Relaxed crystal structures

InSbTe3 (P21/m), relaxed in r2SCAN+rVV10:
{"group": "P2_1/m", "cell": {"a": 12.741, "b": 4.214, "c": 12.919, "beta": 108.53}, "sites": [["Sb", "2e", 0.0524, 0.25, 0.3417], ["In", "2e", 0.4296, 0.25, 0.8647], ["In", "2e", 0.645, 0.25, 0.5566], ["Sb", "2e", 0.8133, 0.25, 0.0268], ["Te", "2e", 0.0267, 0.25, 0.8781], ["Te", "2e", 0.2456, 0.25, 0.2781], ["Te", "2e", 0.3996, 0.25, 0.0828], ["Te", "2e", 0.4381, 0.25, 0.6118], ["Te", "2e", 0.7367, 0.25, 0.2111], ["Te", "2e", 0.8628, 0.25, 0.501]]}

InSbTe3 (Pnma), relaxed in r2SCAN+rVV10:
{"group": "Pnma", "cell": {"a": 10.872, "b": 4.399, "c": 14.584}, "sites": [["In", "4c", 0.1014, 0.25, 0.0734], ["Sb", "4c", 0.0293, 0.25, 0.6233], ["Te", "4c", 0.0568, 0.25, 0.8817], ["Te", "4c", 0.1469, 0.25, 0.4532], ["Te", "4c", 0.2929, 0.25, 0.1949]]}

SnSbTe3 (R-3), relaxed in r2SCAN+rVV10:
{"group": "R-3", "cell": {"a": 7.416, "c": 21.777}, "sites": [["Sn", "6c", 0, 0, 0.0629], ["Sb", "6c", 0, 0, 0.3323], ["Te", "18f", 0.3659, 0.0055, 0.0933]]}
